Relaxed structures: C2/c CaGa4O7(20-1) on Pnma BaCl2(001)

1 cell of CaGa4O7(20-1) on 2 of BaCl2(001), with [112] along [1-10]; the film is strained by +5.0% and +3.3% in the plane and −4.0% along its normal. The learned potential PET-MAD placed the film on the substrate, for up to three pairs of terminations. DFT then relaxed up to 6 Å on each side of the interface, with the rest of the substrate held and the rest of the film rigid, and the same atoms of each slab alone.

The interface (16 Ba, 8 Ca, 32 Cl, 32 Ga and 56 O atoms), relaxed in r2SCAN+rVV10:
144
Lattice="4.7076 7.8231 0 -4.7076 7.8231 0 0 0 50.4" pbc="T T F"
Cl -1.181 7.705 6.649
Cl 3.527 7.705 6.649
Ba -3.536 5.918 7.328
Ba 1.172 5.918 7.328
Cl 1.17 2.825 7.389
Cl 1.17 10.649 7.389
Cl -1.18 4.966 8.957
Cl -1.18 12.789 8.957
Ba -1.19 9.741 9.241
Ba 3.517 9.741 9.241
Cl -3.536 7.586 9.903
Cl 1.172 7.586 9.903
Cl 1.179 3.673 11.338
Cl 1.179 11.496 11.338
Ba -1.177 5.859 11.85
Ba -1.177 13.682 11.85
Cl -1.177 8.948 12.318
Cl 3.531 8.948 12.318
Cl -3.531 6.699 13.621
Cl 1.177 6.699 13.621
Ba 1.177 1.964 14.089
Ba 1.177 9.787 14.089
Cl -1.177 4.143 14.584
Cl -1.177 11.966 14.584
Cl -1.177 8.054 16.066
Cl 3.531 8.054 16.066
Ba -3.531 5.876 16.561
Ba 1.177 5.876 16.561
Cl 1.177 2.787 17.029
Cl 1.177 10.61 17.029
Cl -1.177 5.036 18.333
Cl -1.177 12.859 18.333
Ba -1.177 9.77 18.8
Ba 3.531 9.771 18.8
Cl -3.531 7.537 19.287
Cl 1.183 7.62 19.358
Cl 1.182 3.808 20.643
Cl 1.193 11.444 20.633
Ba -0.998 13.776 21.193
Ba -1.267 5.767 21.318
Cl -1.417 8.851 21.753
Cl 3.7 8.965 21.806
Cl 1.274 6.457 22.979
Ba 1.058 9.598 23.276
Cl -3.468 6.745 23.403
Ba 1.288 2.78 23.727
Cl -0.76 11.991 23.707
Cl -1.566 3.793 24.086
Ga 1.938 6.641 25.304
O 3.62 7.28 25.529
O 0.983 8.19 25.537
Ga 0.409 14.078 25.529
O 1.453 4.969 25.685
O 0.906 1.823 25.907
O -2.762 6.95 26.419
Ca 3.474 9.676 26.436
O 0.543 12.559 26.587
Ga -2.821 8.706 27.08
O -1.149 4.205 27.227
Ga 0.586 4.77 27.27
Ga 0.431 8.327 27.309
Ga -2.573 5.316 27.385
O -1.13 9.232 27.566
O 1.813 9.386 27.914
O 0.725 6.569 28.035
Ca -0.798 11.55 28.274
O 1.54 3.635 28.357
O -4.067 8.644 28.571
O -2.873 5.887 29.092
O 3.588 6.034 29.114
Ga 0.6 2.497 29.475
Ga 0.413 14.807 29.507
Ga 1.868 6.451 29.551
Ga 2.039 9.846 29.667
O -1.101 2.913 30.011
O 0.592 10.916 30.078
O 1.781 8.121 30.438
Ca -1.44 5.276 30.681
O 0.973 5.292 30.67
O -2.946 10.229 30.939
O -4.087 7.47 31.262
O -1.134 7.586 31.426
Ga 1.871 4.11 31.769
Ga -2.676 8.539 31.794
Ga 0.422 11.388 31.845
Ga 0.585 7.993 31.871
O -1.118 12.343 32.213
O 1.832 12.458 32.376
O 0.694 9.697 32.7
O 1.482 6.809 32.969
Ca 3.896 6.827 32.959
O 0.674 3.966 33.216
O -2.857 9.015 33.562
O 3.611 9.134 33.716
Ga 0.438 2.274 34.077
Ga -2.691 5.119 34.142
Ga 0.565 5.648 34.074
Ga 1.89 9.568 34.147
O -1.156 6.082 34.504
O 0.605 14.024 34.659
O 1.78 11.25 35.003
Ca -1.44 8.39 35.261
O 0.973 8.406 35.25
O 1.761 5.52 35.52
O 0.621 2.761 35.843
O -1.134 10.7 36.007
Ga 1.871 7.224 36.349
Ga 2.031 3.83 36.375
Ga 0.422 14.502 36.426
Ga 0.585 11.107 36.452
O 3.589 7.634 36.793
O -2.875 7.749 36.956
O 0.694 12.811 37.28
Ca -0.812 2.118 37.54
O 1.482 9.923 37.55
O 0.674 7.08 37.797
O 1.884 4.284 38.149
O -1.156 4.487 38.304
Ga 0.442 5.353 38.583
Ga -2.708 8.291 38.689
Ga 0.608 8.752 38.676
Ga -2.875 4.928 38.773
O -1.122 9.158 39.099
O 0.578 1.551 39.171
O -3.185 6.641 39.491
Ca -1.426 11.458 40.016
O 0.997 11.629 39.998
O 1.809 8.66 40.158
O 0.726 5.759 40.335
Ga 0.342 2.078 40.915
O 3.562 5.975 40.881
Ga 1.991 6.942 41.014
Ga 1.943 10.407 41.028
Ga 0.528 14.499 41.115
O -1.041 3.227 41.24
O -2.637 10.154 41.543
O 0.21 0.523 41.957
Ca -0.705 5.453 42.006
O -2.603 6.615 42.112
Ga -2.62 8.498 42.5
O 1.015 7.094 42.599
O 1.067 10.219 42.593
Ga 0.306 8.698 43.038
O -1.318 8.573 43.739

The strained slab of C2/c CaGa4O7(20-1) alone (8 Ca, 32 Ga and 56 O atoms), relaxed in r2SCAN+rVV10:
96
Lattice="4.7076 7.8231 0 -4.7076 7.8231 0 0 0 32" pbc="T T F"
O 0.74 8.181 6.936
O 1.497 4.861 7.007
O 3.235 7.262 7.26
Ga 1.49 6.582 7.39
Ca 2.838 9.578 7.372
O 0.44 1.976 7.456
Ga -0.187 14.028 7.735
O -3.179 6.922 7.818
Ga 0.494 3.762 8.023
O -1.357 4.076 8.044
O 0.366 12.385 8.142
Ga -3.134 8.716 8.406
Ga -2.616 5.199 8.656
Ga 0.169 8.501 8.656
O -1.454 9.24 8.922
O 0.777 6.773 9.246
O 1.537 9.631 9.189
O 1.346 3.562 9.662
Ca -1.003 11.403 9.759
O -4.158 8.572 10.005
O 3.569 6.028 10.315
O -2.843 5.82 10.371
Ga 0.5 2.441 10.846
Ga 1.802 6.439 10.77
Ga 1.957 9.851 10.947
Ga 0.425 14.725 10.857
O -1.196 2.929 11.323
O 0.5 10.882 11.43
O 1.753 8.113 11.709
Ca -1.436 5.277 11.999
O 0.977 5.293 11.988
O -2.942 10.231 12.258
O -4.083 7.471 12.581
O -1.13 7.587 12.745
Ga 1.875 4.111 13.087
Ga -2.672 8.54 13.113
Ga 0.589 7.994 13.19
Ga 0.426 11.39 13.164
O -1.114 12.344 13.531
O 1.837 12.459 13.694
O 0.698 9.699 14.018
O 1.486 6.81 14.287
Ca 3.9 6.828 14.277
O 0.678 3.967 14.535
O -2.853 9.017 14.88
O 3.615 9.135 15.035
Ga 0.442 2.275 15.395
Ga 0.569 5.649 15.393
Ga -2.687 5.12 15.46
Ga 1.894 9.57 15.465
O -1.152 6.084 15.822
O 0.609 14.025 15.977
O 1.785 11.251 16.321
Ca -1.436 8.391 16.58
O 0.977 8.407 16.569
O 1.765 5.522 16.838
O 0.625 2.762 17.161
O -1.13 10.701 17.325
Ga 2.036 3.831 17.693
Ga 1.875 7.225 17.668
Ga 0.426 14.504 17.744
Ga 0.589 11.108 17.77
O 3.593 7.635 18.112
O -2.871 7.75 18.275
O 0.698 12.813 18.599
Ca -0.808 2.119 18.858
O 1.486 9.924 18.868
O 0.678 7.081 19.116
O 1.888 4.286 19.468
O -1.152 4.488 19.622
Ga 0.446 5.355 19.901
Ga -2.703 8.293 20.008
Ga 0.613 8.754 19.994
Ga -2.87 4.929 20.091
O -1.118 9.159 20.418
O 0.582 1.552 20.489
O -3.181 6.643 20.809
Ca -1.421 11.459 21.335
O 1.001 11.63 21.316
O 1.813 8.662 21.477
O 0.73 5.761 21.653
Ga 0.346 2.079 22.233
O 3.567 5.977 22.2
Ga 1.995 6.944 22.333
Ga 1.947 10.408 22.346
Ga 0.532 14.5 22.433
O -1.036 3.228 22.558
O -2.632 10.155 22.862
O 0.214 0.524 23.276
Ca -0.701 5.454 23.325
O -2.599 6.616 23.431
Ga -2.615 8.499 23.819
O 1.019 7.096 23.918
O 1.071 10.22 23.912
Ga 0.31 8.7 24.356
O -1.314 8.575 25.058
